Relaxed structures: Fm-3m Cu(111) on Pnma BaSi2O5(100)

6 cells of Cu(111) on 1 of BaSi2O5(100), with [1-21] along [001]; the film is strained by +4.8% and +1.1% in the plane and −1.9% along its normal. The learned potential PET-MAD placed the film on the substrate, for up to three pairs of terminations. DFT then relaxed up to 6 Å on each side of the interface, with the rest of the substrate held and the rest of the film rigid, and the same atoms of each slab alone.

The interface (Ba6Cu36O30Si12), relaxed in r2SCAN+rVV10:
84
Lattice="4.5807 0 0 0 7.658 0 0 0 44.8" pbc="T T F"
Ba 3.262 1.917 6.929
O 1.184 0.407 7.274
O 1.185 3.424 7.277
O 0.204 5.745 8.249
Si 0.653 4.213 8.532
Si 0.653 7.277 8.531
O 3.881 0.405 9.059
O 3.877 3.428 9.058
O 1.588 4.273 9.883
O 1.592 7.214 9.879
Si 2.921 0.359 10.383
Si 2.919 3.472 10.383
O 2.478 1.915 10.662
O 3.498 4.107 11.703
O 3.498 7.38 11.703
Ba 0.996 5.743 12.273
Ba 3.584 1.914 13.448
O 1.083 0.278 14.019
O 1.083 3.551 14.019
O 2.148 5.743 15.04
Si 1.669 4.201 15.334
Si 1.669 7.286 15.334
O 2.99 0.453 15.831
O 2.99 3.376 15.831
O 0.7 4.282 16.65
O 0.7 7.205 16.65
Si 3.959 0.372 17.147
Si 3.959 3.457 17.147
O 4.438 1.914 17.441
O 3.373 4.107 18.462
O 3.373 7.38 18.462
Ba 1.294 5.743 19.032
Ba 3.287 1.914 20.208
O 1.113 3.544 20.699
O 1.233 0.281 20.804
O 0.19 5.756 21.854
Si 0.552 4.162 22.038
Si 0.745 7.279 22.151
O 3.772 3.379 22.495
O 4.114 0.47 22.832
O 1.488 4.097 23.36
O 1.834 7.119 23.364
Si 2.878 3.396 23.874
Si 3.031 0.367 24.056
O 2.467 1.871 24.229
O 3.413 4.25 25.083
Ba 0.959 5.657 25.409
O 3.451 7.324 25.419
Cu 3.342 7.272 27.771
Cu 1.067 0.88 28.013
Cu 3.33 2.158 28.001
Cu 3.307 4.675 28.042
Cu 1.036 3.405 28.086
Cu 1.043 5.968 28.229
Cu 4.14 0.836 29.939
Cu 1.865 2.125 30.011
Cu 4.122 3.4 30.02
Cu 4.055 5.981 30.003
Cu 1.898 7.28 30.001
Cu 1.843 4.66 30.071
Cu 2.68 0.854 32.017
Cu 0.373 2.116 32.004
Cu 2.659 3.394 32.036
Cu 0.345 4.688 32.021
Cu 2.646 5.964 32.036
Cu 0.373 7.234 31.996
Cu 1.191 0.85 34.016
Cu 3.482 2.127 34.016
Cu 1.191 3.403 34.016
Cu 3.482 4.679 34.016
Cu 1.191 5.955 34.016
Cu 3.482 7.232 34.016
Cu 4.281 0.845 36.01
Cu 1.99 2.122 36.01
Cu 4.281 3.398 36.01
Cu 1.99 4.674 36.01
Cu 4.281 5.951 36.01
Cu 1.99 7.227 36.01
Cu 2.782 0.846 37.989
Cu 0.492 2.123 37.989
Cu 2.782 3.399 37.989
Cu 0.492 4.675 37.989
Cu 2.782 5.951 37.989
Cu 0.492 7.228 37.989

The strained slab of Fm-3m Cu(111) alone (Cu36), relaxed in r2SCAN+rVV10:
36
Lattice="4.5807 0 0 0 7.658 0 0 0 23.04" pbc="T T F"
Cu 1.038 0.803 6.534
Cu 3.328 2.078 6.534
Cu 1.038 3.356 6.534
Cu 3.329 4.63 6.534
Cu 1.036 5.908 6.535
Cu 3.328 7.183 6.535
Cu 4.128 0.801 8.512
Cu 1.837 2.079 8.512
Cu 4.128 3.354 8.512
Cu 1.837 4.632 8.512
Cu 4.127 5.906 8.513
Cu 1.837 7.184 8.512
Cu 2.636 0.803 10.522
Cu 0.346 2.078 10.522
Cu 2.636 3.355 10.522
Cu 0.346 4.631 10.522
Cu 2.636 5.908 10.522
Cu 0.346 7.184 10.522
Cu 1.161 0.803 12.521
Cu 3.451 2.079 12.521
Cu 1.161 3.355 12.521
Cu 3.451 4.632 12.521
Cu 1.161 5.908 12.521
Cu 3.451 7.184 12.521
Cu 4.251 0.798 14.515
Cu 1.96 2.074 14.515
Cu 4.251 3.351 14.515
Cu 1.96 4.627 14.515
Cu 4.251 5.903 14.515
Cu 1.96 7.18 14.515
Cu 2.752 0.799 16.494
Cu 0.462 2.075 16.494
Cu 2.752 3.351 16.494
Cu 0.462 4.628 16.494
Cu 2.752 5.904 16.494
Cu 0.462 7.18 16.494
